Relaxed structures from a DFT study of these cases:
- an O vacancy with added 2 H near the interface of amorphous HfO2 on amorphous InGaZn4O7
- an O vacancy near the interface of amorphous HfO2 on amorphous InGaZn4O7

They can include metastable forms and reference structures, such as a clean host or a free molecule. Learned potentials proposed many of the starting structures, and made any amorphous part.

A periodic cell (Ga11Hf40In11O157Zn44), relaxed in r2SCAN:
263
Lattice="11 0 0 0 11 0 0 0 26.5684" pbc="T T T"
O 4.374 8.572 0.162
O 10.923 7.098 0.558
O 2.911 6.427 0.706
In 1.418 2.514 0.842
O 9.691 9.483 0.878
O 6.738 8.944 0.956
Zn 7.314 7.083 1.128
Zn 0.141 10.757 1.06
O 6.155 5.517 1.319
Zn 5.846 1.803 1.494
O 1.178 4.468 1.492
Zn 2.875 8.335 1.507
O 1.868 9.94 1.456
O 5.166 10.971 1.523
In 7.955 10.496 1.616
O 10.825 1.552 2.022
Zn 4.407 5.918 2.026
Zn 3.317 0.06 2.133
Zn 10.116 7.936 2.188
O 7.764 1.441 2.319
O 2.596 1.872 2.46
O 5.291 3.294 2.582
Zn 5.509 9.09 2.563
O 8.858 4.107 2.69
Zn 6.888 4.336 2.72
Ga 9.273 2.346 2.809
O 8.392 7.241 2.788
O 4.234 7.699 2.926
Zn 1.485 5.47 3.027
O 0.072 6.575 3.622
O 7.029 9.931 3.599
Zn 0.988 1.732 3.678
O 3.312 5.333 3.662
In 3.712 3.117 3.849
O 10.213 9.203 3.93
O 3.988 10.549 3.978
In 9.011 5.71 4.126
Zn 5.789 0.186 4.434
O 9.968 1.899 4.534
O 2.167 8.321 4.525
Zn 8.212 8.724 4.519
O 7.059 4.893 4.63
Ga 3.563 6.983 4.7
Ga 0.372 7.999 4.78
Zn 10.166 10.958 4.823
O 5.128 2.013 5.042
O 1.909 3.007 4.962
O 1.254 0.233 5.051
Ga 2.716 10.003 5.129
Zn 6.399 3.364 5.517
O 8.262 7.202 5.684
O 10.079 4.985 5.819
O 5.01 7.372 5.773
Zn 1.078 4.638 5.934
Zn 6.512 6.154 6.12
Zn 9.56 3.089 6.152
O 8.896 10.392 6.165
O 2.395 6.089 6.266
Ga 1.317 1.584 6.443
O 5.997 10.803 6.429
O 0.106 7.959 6.586
Zn 4.726 1.312 6.802
O 7.775 2.419 6.767
O 5.343 4.516 6.879
Zn 5.266 8.963 6.884
O 3.229 9.486 6.854
Ga 7.671 0.491 6.976
O 0.369 3.055 7.039
O 2.887 1.202 7.346
In 9.466 6.623 7.338
Zn 10.296 9.629 7.42
Zn 3.73 5.343 7.536
O 0.246 0.379 7.576
Zn 2 7.693 7.604
O 7.616 5.572 7.978
In 6.59 3.696 8.441
Ga 2.585 10.552 8.372
O 5.233 2.084 8.529
O 6.242 8.37 8.487
O 10.701 5.649 8.734
O 9.394 8.442 8.749
O 7.628 0.284 8.792
Zn 0.635 3.958 8.77
O 1.419 9.158 8.832
O 2.607 4.178 8.905
O 3.488 6.946 8.921
Zn 3.307 2.37 9.185
Ga 0.186 1.006 9.312
O 4.16 10.4 9.445
Zn 5.724 0.575 9.627
In 6.686 6.512 9.613
O 1.984 0.852 9.791
O 10.644 2.656 9.809
Zn 4.533 8.48 9.757
In 7.7 9.367 9.843
O 5.355 4.888 10.005
In 10.94 9.019 10.34
O 10.015 10.97 10.266
O 7.375 3.123 10.434
Zn 8.257 1.35 10.451
In 3.272 5.501 10.48
Ga 10.297 5.991 10.472
O 8.438 6.159 10.86
O 0.602 7.157 11.05
O 6.213 8.001 11.017
O 4.034 2.103 11.064
O 6.813 10.991 11.16
Zn 5.569 3.358 11.349
In 3.216 10.947 11.44
O 8.994 8.916 11.51
Zn 8.433 4.302 11.611
Zn 10.788 2.663 11.742
O 10.416 4.596 11.706
O 3.85 8.943 11.703
O 1.325 9.934 11.922
O 2.184 4.537 12.082
Zn 2.138 8.07 12.107
Zn 9.475 10.683 12.215
O 9.121 1.63 12.307
Zn 2.657 2.672 12.268
O 3.911 6.433 12.266
Zn 8.256 7.423 12.5
Ga 5.094 7.806 12.592
O 1.018 1.807 12.956
Zn 0.607 5.473 13.031
Zn 6.284 10.919 13.007
O 5.228 3.905 13.202
O 4.333 0.439 13.292
O 6.567 7.008 13.478
O 8.252 4.152 13.564
Zn 3.541 5.019 13.586
O 1.424 7.198 13.682
Zn 0.972 10.855 13.691
O 6.699 1.659 13.944
Ga 8.395 2.33 13.896
O 9.543 6.697 13.862
O 10.146 9.99 13.893
Zn 6.521 5.076 13.968
O 3.04 2.899 14.266
Zn 10.747 8.148 14.254
O 7.086 9.63 14.271
O 4.507 8.285 14.53
O 10.989 4.283 14.624
Hf 4.929 2.247 14.704
Zn 4.084 10.256 14.844
O 2.173 9.748 14.877
Hf 1.174 2.674 14.965
O 9.392 1.542 15.225
Hf 9.314 5.272 15.3
Hf 2.563 7.685 15.344
O 3.069 5.702 15.394
Hf 8.704 10.326 15.366
Hf 6.52 7.838 15.497
O 0.981 0.858 15.597
O 7.289 5.89 15.64
O 5.134 3.76 16.028
O 4.744 0.727 16.079
O 0.648 7.908 16.1
O 8.436 8.36 16.099
O 8.239 3.763 16.228
O 7.548 0.479 16.566
O 10.242 9.98 16.606
O 1.914 3.296 16.762
Hf 1.304 10.257 16.847
O 5.327 6.571 16.949
O 5.819 9.117 16.948
Hf 3.411 4.66 17.138
O 9.822 6.022 17.108
O 2.921 8.752 17.116
Hf 8.775 2.074 17.22
Hf 6.643 4.699 17.371
Hf 10.103 8.021 17.439
Hf 5.857 0.072 17.688
O 1.959 0.668 18.066
O 10.294 3.508 18.063
Hf 4.463 7.917 18.166
O 10.174 1.01 18.302
O 7.262 2.847 18.325
O 2.976 6.237 18.334
Hf 0.937 2.283 18.504
O 4.912 4.265 18.497
O 0.367 9.336 18.617
O 7.695 5.804 18.734
O 8.763 8.634 18.91
O 7.487 0.253 19.033
O 4.735 9.862 18.966
O 5.096 1.476 19.211
O 2.33 3.793 19.194
Hf 9.591 5.108 19.177
O 0.268 6.791 19.309
Hf 9.353 10.585 19.567
O 5.624 7.401 19.823
Hf 4.197 3.214 20.083
Hf 1.83 5.644 20.107
Hf 7.216 1.972 20.327
Hf 7.658 7.665 20.296
O 8.665 3.617 20.368
Hf 1.066 8.751 20.375
O 0.648 1.973 20.503
O 2.393 10.286 20.566
Hf 4.355 10.948 20.562
O 10.955 4.645 20.739
O 2.726 7.54 20.657
O 8.992 1.101 20.845
O 8.973 6.374 20.944
O 10.875 10.313 21.046
O 5.898 3.397 21.108
O 3.336 1.648 21.182
O 3.567 4.967 21.199
O 8.351 9.484 21.28
O 6.158 0.495 21.437
Hf 10.027 2.724 21.557
Hf 4.686 7.344 21.674
Hf 1.586 0.693 21.848
O 4.696 9.415 21.894
O 10.955 7.952 22.062
O 6.699 7.961 22.164
O 1.397 5.899 22.332
Hf 10.204 5.874 22.488
O 5.746 5.851 22.639
O 7.846 2.508 22.658
Hf 6.575 10.015 22.73
Hf 9.879 9.83 22.845
O 10.839 1.125 22.934
O 1.731 3.213 22.951
Hf 6.538 4.033 22.985
O 1.635 9.694 23.016
O 10.299 3.914 23.2
Hf 2.951 4.64 23.152
O 3.574 7.243 23.381
O 8.271 5.454 23.46
Hf 1.546 7.683 23.458
O 4.619 3.444 23.639
O 8.277 10.853 23.552
O 2.35 0.962 23.802
O 8.84 8.221 23.773
Hf 7.094 7.05 24.102
O 5.721 0.562 24.235
Hf 0.539 2.423 24.483
O 10.959 6.689 24.494
O 6.053 8.863 24.519
Hf 7.748 1.461 24.666
O 10.767 9.651 24.742
Hf 4.06 1.851 24.874
Zn 9.131 4.091 24.892
O 2.456 5.63 24.878
O 7.176 3.535 24.979
Hf 1.835 10.394 25.027
O 9.542 2.055 25.094
O 5.582 6.078 25.256
O 2.135 8.366 25.291
Hf 3.89 7.113 25.507
O 2.391 2.88 25.598
O 10.978 4.063 25.739
Hf 9.831 8.084 25.654
O 3.662 10.989 25.773
O 8.158 7.005 25.921
O 0.805 0.851 26.058
Hf 5.556 10.143 26.092
O 7.302 0.321 26.307
Zn 5.908 4.368 26.276
O 5.116 2.565 26.392
Hf 1.048 5.63 26.378
